Relaxed structures from a DFT study of a C dangling bond (backed by three Si, a C adatom on the hollow site) near the interface of SiO2 on the polar faces of 4H-SiC (model 4)

They can include metastable forms and reference structures, such as a clean host or a free molecule. Learned potentials proposed many of the starting structures, and made any amorphous part.

A periodic cell (C184H15O124Si236, charge -1), relaxed in HSE06:
559
Lattice="10.6704 11.089 0 -11.524 11.089 0 -0.2095 -0.4619 25.8273" pbc="T T T"
C -0.883 9.212 0.564
C -1.31 20.3 0.566
C 0.761 3.331 0.725
C -2.215 4.124 0.661
C -3.923 9.961 0.682
C 7.174 9.961 0.681
C -9.88 11.481 0.732
C 1.217 11.481 0.733
C -1.787 12.212 0.735
C 9.31 12.212 0.734
C -4.817 13.008 0.701
C 6.282 13.007 0.703
C 0.333 14.419 0.729
C -2.642 15.212 0.662
C 2.944 5.533 0.795
C -0.042 6.282 0.778
C -3.051 7.03 0.809
C -6.028 7.735 0.845
C 5.069 7.736 0.846
C -8.913 8.562 0.777
C 2.184 8.563 0.779
C -6.917 10.664 0.763
C 4.18 10.664 0.764
C -7.756 13.663 0.849
C 3.342 13.662 0.85
C -5.603 15.804 0.824
C 5.495 15.802 0.823
C 2.518 16.621 0.797
C -0.469 17.37 0.78
C -3.478 18.119 0.809
Si 1.681 6.791 1.325
Si -1.327 7.521 1.327
Si 0.803 9.744 1.327
Si -2.179 10.457 1.268
Si 8.918 10.457 1.267
Si -5.207 11.239 1.27
Si 5.889 11.239 1.271
Si -3.076 13.462 1.312
Si 8.022 13.463 1.312
Si 1.254 17.879 1.325
Si -1.755 18.609 1.327
Si 0.377 20.833 1.327
Si 0.349 1.609 1.361
Si 2.477 3.817 1.373
Si -0.504 4.572 1.356
Si -3.472 5.304 1.393
Si 4.644 6.005 1.381
Si -4.327 8.24 1.398
Si 6.77 8.24 1.398
Si -8.176 11.929 1.396
Si 2.921 11.929 1.397
Si -0.078 12.696 1.363
Si 2.051 14.905 1.374
Si -0.932 15.659 1.358
Si -3.899 16.393 1.394
Si 4.218 17.093 1.38
Si -7.256 8.97 1.535
Si 3.84 8.97 1.536
Si -6.08 14.146 1.536
Si 5.018 14.145 1.536
C 0.364 1.599 3.246
C -0.494 4.559 3.247
C 1.664 6.791 3.234
C -1.331 7.525 3.23
C 0.795 9.724 3.228
C -2.185 10.46 3.19
C 8.912 10.46 3.19
C -5.172 11.217 3.205
C 5.925 11.217 3.206
C -0.063 12.687 3.248
C -3.053 13.438 3.222
C 8.044 13.439 3.222
C -0.921 15.647 3.249
C 1.237 17.88 3.234
C -1.758 18.613 3.231
C 0.369 20.813 3.227
C 2.491 3.813 3.269
C -3.472 5.294 3.278
C 4.657 6.016 3.278
C -4.32 8.257 3.278
C 6.777 8.257 3.279
C -8.168 11.934 3.28
C 2.929 11.934 3.282
C 2.064 14.901 3.269
C -3.899 16.382 3.278
C 4.231 17.105 3.278
C -7.286 8.986 3.365
C 3.81 8.986 3.366
C -6.046 14.148 3.366
C 5.051 14.148 3.366
Si 9.324 12.193 3.849
Si 0.783 3.325 3.88
Si -2.192 4.061 3.885
Si 2.933 5.542 3.877
Si -0.051 6.292 3.86
Si -3.033 7.025 3.885
Si -6.009 7.741 3.926
Si 5.087 7.741 3.927
Si 2.076 8.498 3.898
Si -0.912 9.239 3.862
Si -3.892 9.985 3.859
Si 7.204 9.986 3.858
Si -6.865 10.726 3.906
Si 4.231 10.726 3.908
Si 1.216 11.449 3.879
Si -9.881 11.451 3.877
Si -1.773 12.191 3.85
Si -4.741 12.921 3.897
Si 6.355 12.921 3.897
Si -7.764 13.662 3.923
Si 3.333 13.661 3.924
Si 0.357 14.413 3.881
Si -2.619 15.149 3.885
Si -5.597 15.887 3.925
Si 5.5 15.886 3.924
Si 2.507 16.63 3.876
Si -0.478 17.38 3.859
Si -3.461 18.113 3.885
Si 1.65 19.587 3.896
Si -1.339 20.328 3.86
C -0.056 6.283 5.748
C -1.77 12.19 5.747
C 9.326 12.191 5.746
C -0.483 17.371 5.748
C -1.339 20.331 5.749
C 0.787 3.32 5.761
C -2.189 4.054 5.768
C 2.932 5.542 5.759
C -3.039 7.019 5.769
C -6.02 7.753 5.794
C 5.077 7.752 5.795
C 2.073 8.501 5.774
C -0.912 9.242 5.75
C -3.893 9.984 5.754
C 7.203 9.984 5.753
C -6.87 10.723 5.783
C 4.226 10.723 5.785
C -9.877 11.453 5.761
C 1.22 11.452 5.763
C -4.741 12.924 5.781
C 6.356 12.924 5.781
C -7.746 13.665 5.791
C 3.35 13.664 5.792
C 0.361 14.408 5.762
C -2.616 15.142 5.769
C -5.595 15.887 5.793
C 5.502 15.887 5.793
C 2.506 16.63 5.758
C -3.466 18.107 5.769
C 1.647 19.59 5.772
Si 2.068 2.094 6.401
Si -0.913 2.822 6.403
Si 1.222 5.046 6.383
Si -1.76 5.782 6.393
Si -4.745 6.522 6.416
Si 3.359 7.265 6.402
Si 0.365 8.008 6.396
Si -2.617 8.749 6.393
Si 8.478 8.749 6.389
Si -5.593 9.486 6.413
Si 5.503 9.486 6.414
Si -8.586 10.228 6.397
Si 2.51 10.227 6.402
Si -0.489 10.964 6.392
Si 10.608 10.966 6.388
Si -3.465 11.696 6.412
Si 7.631 11.697 6.411
Si -6.45 12.439 6.42
Si 4.647 12.438 6.422
Si 1.641 13.18 6.403
Si -1.34 13.909 6.404
Si -4.316 14.65 6.417
Si 6.782 14.65 6.417
Si -7.311 15.395 6.398
Si 3.786 15.394 6.397
Si 0.795 16.134 6.381
Si -2.188 16.87 6.391
Si -5.174 17.611 6.417
Si 2.934 18.353 6.398
Si -0.062 19.096 6.391
C -0.057 -0.117 8.277
C 2.074 2.102 8.281
C -0.911 2.819 8.302
C -3.886 3.561 8.309
C 1.224 5.044 8.262
C -1.765 5.778 8.279
C -4.758 6.52 8.294
C 6.338 6.52 8.296
C -7.737 7.262 8.279
C 3.36 7.263 8.283
C 0.365 8.007 8.284
C -2.62 8.747 8.282
C 8.475 8.747 8.279
C -5.594 9.485 8.308
C 5.502 9.485 8.309
C -8.584 10.228 8.284
C 2.513 10.227 8.288
C -0.484 10.97 8.281
C -3.467 11.697 8.306
C 7.63 11.697 8.304
C -6.447 12.433 8.309
C 4.65 12.433 8.31
C 1.647 13.189 8.283
C -1.338 13.906 8.304
C -4.313 14.649 8.309
C -7.305 15.388 8.271
C 3.791 15.388 8.271
C 0.797 16.132 8.261
C -2.193 16.867 8.278
C -0.062 19.097 8.28
Si -1.342 1.095 8.942
Si 0.794 3.334 8.92
Si -2.177 4.059 8.939
Si -5.179 4.79 8.912
Si 2.936 5.526 8.884
Si -0.055 6.27 8.895
Si -3.052 7.014 8.895
Si -6.035 7.76 8.921
Si 5.06 7.761 8.926
Si -9.014 8.499 8.893
Si 2.082 8.498 8.906
Si -0.914 9.25 8.908
Si -3.885 9.977 8.944
Si 7.209 9.978 8.941
Si -6.879 10.708 8.941
Si 4.215 10.707 8.947
Si -9.866 11.469 8.893
Si 1.229 11.465 8.901
Si -1.767 12.181 8.947
Si -4.741 12.928 8.946
Si 6.354 12.929 8.945
Si -7.735 13.669 8.898
Si 3.361 13.668 8.899
Si 0.367 14.42 8.919
Si -2.604 15.145 8.937
Si -5.606 15.878 8.913
Si 2.509 16.614 8.88
Si -0.482 17.357 8.884
Si -3.48 18.103 8.892
Si -1.343 20.341 8.894
C 2.941 5.51 10.742
C 2.513 16.599 10.743
C -1.349 1.09 10.844
C 0.794 3.34 10.81
C -2.172 4.063 10.836
C -5.187 4.783 10.79
C -0.049 6.268 10.758
C -3.06 7.012 10.756
C -6.041 7.762 10.81
C 5.057 7.763 10.813
C -9.014 8.494 10.766
C 2.082 8.493 10.776
C -0.909 9.254 10.779
C -3.884 9.979 10.84
C 7.211 9.979 10.838
C -6.882 10.702 10.844
C 4.213 10.701 10.847
C -9.86 11.481 10.758
C 1.236 11.478 10.765
C -1.774 12.176 10.848
C -4.74 12.93 10.838
C 6.355 12.931 10.838
C -7.729 13.661 10.763
C 3.366 13.662 10.764
C 0.367 14.428 10.811
C -2.598 15.15 10.836
C -5.611 15.871 10.792
C -0.477 17.357 10.752
C -3.486 18.101 10.756
C -1.338 20.346 10.768
Si -1.334 7.511 11.339
Si 1.242 17.836 11.345
Si -1.762 18.601 11.318
Si 0.369 1.608 11.408
Si 2.526 3.786 11.412
Si -3.483 5.287 11.411
Si -6.47 6.025 11.39
Si 4.626 6.024 11.394
Si 1.669 6.746 11.366
Si -4.321 8.251 11.428
Si 6.774 8.25 11.428
Si -10.286 9.756 11.351
Si 0.812 9.75 11.384
Si -8.154 11.968 11.43
Si 2.94 11.966 11.436
Si -0.057 12.692 11.414
Si -6.052 14.145 11.442
Si 5.044 14.146 11.442
Si 2.099 14.873 11.412
Si -3.909 16.374 11.41
Si -2.611 2.347 11.49
Si -0.467 4.586 11.508
Si -7.336 8.973 11.48
Si 3.756 8.971 11.5
Si -2.177 10.438 11.54
Si 8.915 10.446 11.517
Si -5.167 11.205 11.482
Si 5.924 11.207 11.482
Si -3.035 13.43 11.492
Si -0.895 15.671 11.492
C -1.372 7.497 13.143
C -1.768 18.601 13.131
C 1.728 6.661 13.19
C -10.245 9.804 13.189
C 0.865 9.832 13.214
C 1.278 17.782 13.183
C 0.354 1.609 13.261
C 2.649 3.65 13.307
C -3.53 5.267 13.286
C -6.493 6.028 13.257
C 4.615 6.024 13.259
C -4.327 8.246 13.311
C 6.784 8.241 13.315
C -8.116 12.121 13.345
C 2.985 12.132 13.346
C -0.074 12.71 13.266
C 2.217 14.751 13.311
C -3.944 16.362 13.289
C -2.63 2.359 13.409
C -7.365 8.973 13.45
C -5.173 11.209 13.379
C 5.925 11.211 13.377
C -3.053 13.447 13.411
C -6.212 14.096 13.356
C 4.883 14.099 13.356
C -0.438 4.608 13.486
C 3.735 8.97 13.453
C -2.17 10.407 13.542
C 8.924 10.411 13.538
C -0.865 15.704 13.488
Si -3.005 7.012 13.805
C -7.742 13.658 13.768
C 3.359 13.663 13.769
Si -3.418 18.103 13.807
Si 0.862 3.29 13.948
Si -5.276 4.772 13.881
Si 2.945 5.446 13.863
Si 0.025 6.526 13.949
Si -6.008 7.707 13.92
Si 5.083 7.71 13.918
Si -9.851 11.512 13.857
Si 1.252 11.52 13.866
Si -5.699 15.862 13.881
Si 2.513 16.546 13.862
Si -0.419 17.571 13.916
Si 1.478 19.514 13.909
Si -1.168 20.194 13.923
Si -1.314 1.108 13.99
Si -2.215 4.122 14.009
Si 1.848 8.399 13.971
Si -0.696 9.053 13.986
Si 4.186 10.744 13.962
Si -6.905 10.753 13.963
Si -1.737 12.183 13.996
Si -4.788 12.949 14.001
Si 6.308 12.95 14
Si 0.436 14.377 13.953
Si -2.648 15.202 14.01
Si -3.948 9.936 14.056
Si 7.136 9.935 14.055
H -7.76 13.673 14.859
H 3.34 13.679 14.861
C 0.391 7.983 15.075
C -0.039 19.102 15.128
O -2.732 6.983 15.421
O -3.074 18.067 15.416
O -5.445 4.897 15.508
O 2.851 5.386 15.496
O -5.743 7.499 15.536
O 5.377 7.496 15.532
O -10.025 11.532 15.504
O 1.101 11.585 15.513
O -5.842 15.983 15.51
O 2.383 16.524 15.494
O -1.039 1.204 15.622
O 0.886 3.013 15.591
O -2.48 4.362 15.631
O -6.858 10.663 15.606
O 4.25 10.675 15.606
O -1.459 12.301 15.627
O -4.602 13.011 15.633
O 6.496 13.013 15.632
O 0.441 14.134 15.598
O -2.899 15.444 15.634
O -4.346 9.858 15.682
O 6.757 9.855 15.682
Si 0.471 1.537 16.155
Si 0.047 12.645 16.161
H -0.035 19.16 16.209
Si -2.644 5.758 16.471
Si -5.485 6.201 16.489
Si 5.617 6.2 16.485
Si -3.06 16.837 16.473
Si -5.657 10.206 16.602
Si 5.441 10.207 16.602
Si 2.904 5.496 17.098
Si 2.472 16.583 17.1
Si -4.811 12.932 17.228
Si 6.289 12.93 17.226
O -4.061 6.006 17.288
O -4.471 17.113 17.276
O -1.323 5.771 17.382
O -1.738 16.84 17.393
O 1.466 6.106 17.52
O -6.793 6.26 17.454
O 4.319 6.254 17.454
O 1.022 17.19 17.528
O -5.288 11.442 17.563
O 5.827 11.437 17.564
O -6.008 13.95 17.575
O 5.083 13.938 17.573
O 0.564 1.451 17.745
O -6.242 9.201 17.759
O 4.857 9.202 17.757
O 0.137 12.576 17.753
O 3.196 4.117 17.902
O 2.769 15.199 17.888
Si -0.015 6.26 18.172
O -3.528 13.108 18.217
O 7.57 13.113 18.215
Si -0.447 17.305 18.221
O -0.354 7.794 18.561
Si -7.057 14.529 18.647
Si 4.041 14.527 18.644
O -0.772 18.861 18.561
O -0.603 10.411 19.134
O -1.024 21.477 19.134
Si 0.236 0.882 19.211
Si -0.189 11.986 19.212
Si -6.533 9.629 19.307
Si 4.568 9.631 19.304
O 0.046 5.291 19.507
O -7.609 10.828 19.463
O 3.507 10.844 19.464
O -7.765 13.382 19.49
O 3.324 13.396 19.5
O -0.38 16.346 19.545
Si -0.026 8.976 19.595
Si -0.452 20.046 19.609
O -6.126 15.404 19.67
O 4.974 15.407 19.661
O -0.991 1.772 19.797
O -9.524 9.007 19.761
O 1.573 9.031 19.762
O -1.414 12.879 19.803
Si -3.033 13.056 19.773
Si 8.061 13.054 19.772
O -5.167 10.014 20.022
O 5.945 10 20.012
O -9.943 12.046 20.111
O 1.158 12.054 20.113
O 2.251 6.486 20.237
O -7.081 8.372 20.181
O 4.014 8.385 20.185
Si -8.325 12.072 20.191
Si 2.774 12.077 20.194
O 1.823 17.56 20.241
O -3.181 3.37 20.386
O -3.608 14.462 20.385
Si -8.575 8.025 20.621
Si 2.515 8.04 20.617
Si 1.062 5.485 20.725
O -3.57 11.847 20.729
O 7.521 11.847 20.729
Si -5.085 14.983 20.847
Si 6.014 14.989 20.843
Si 0.649 16.555 20.756
O -2.877 9.266 20.944
O 8.237 9.276 20.951
O -0.538 8.527 21.071
Si -4.049 10.349 21.092
Si 7.05 10.346 21.09
O -0.964 19.586 21.076
O 1.762 4.177 21.39
O 1.358 15.253 21.411
O -5.721 13.701 21.594
O 5.371 13.714 21.595
O -2.512 6.761 21.745
O -2.948 17.847 21.744
Si -1.944 8.275 21.796
O -7.882 12.188 21.759
O 3.217 12.191 21.762
Si -2.375 19.357 21.805
O -4.542 5.155 21.854
O -4.972 16.235 21.864
O 0.37 6.207 22.003
O -0.045 17.281 22.026
O -8.956 8.212 22.201
O 2.136 8.223 22.199
Si -6.961 13.277 22.511
Si 4.141 13.274 22.519
O -4.558 10.078 22.615
O 6.537 10.069 22.611
Si -3.607 6.113 22.749
Si -4.04 17.197 22.754
Si 2.413 4.381 22.876
O -7.754 14.63 22.907
O 3.349 14.619 22.945
Si 1.999 15.464 22.902
Si 1.366 7.034 23.003
Si 0.951 18.118 23.021
O 2.574 5.955 23.29
O 2.163 17.042 23.304
O -4.465 7.384 23.376
O 6.63 7.38 23.381
O -1.902 8.586 23.402
O -2.326 19.664 23.409
Si -4.854 8.949 23.743
Si 6.239 8.946 23.744
O -2.878 5.176 23.897
O -6.339 12.676 23.891
O 4.773 12.664 23.89
O -3.302 16.264 23.9
O -6.46 9.035 23.975
O 4.635 9.033 23.977
O 0.973 1.425 24.136
O -0.979 3.27 24.114
O 1.479 3.906 24.08
O -0.015 10.066 24.099
O 0.556 12.52 24.137
O -3.876 13.643 24.074
O 7.226 13.642 24.075
O -1.409 14.35 24.116
O 1.042 15.008 24.094
O -0.44 21.149 24.097
O 0.329 7.475 24.167
O -8.556 10.746 24.172
O 2.543 10.747 24.173
O -0.093 18.561 24.176
Si -0.721 8.685 24.518
Si -1.146 19.77 24.524
Si -2.451 3.74 24.595
Si -2.879 14.826 24.596
Si 0.468 2.849 24.706
Si -10.053 11.095 24.706
Si 1.046 11.097 24.707
Si 0.039 13.937 24.711
Si -7.633 9.626 24.903
Si 3.462 9.625 24.904
Si -5.263 13.379 24.878
Si 5.84 13.376 24.879
O -4.066 9.451 25.069
O 7.03 9.451 25.068
O -8.646 8.335 25.235
O 2.448 8.337 25.237
O 5.317 14.93 25.25
O -5.782 14.934 25.25
H 2.765 5.079 25.532
H -0.25 5.811 25.512
H -3.3 6.562 25.546
H -1.986 11.763 25.464
H 9.11 11.764 25.463
H 2.34 16.168 25.534
H -0.679 16.896 25.513
H -3.727 17.65 25.547
H -6.298 7.284 25.581
H 4.798 7.284 25.582
H -7.896 13.21 25.584
H 3.201 13.209 25.585
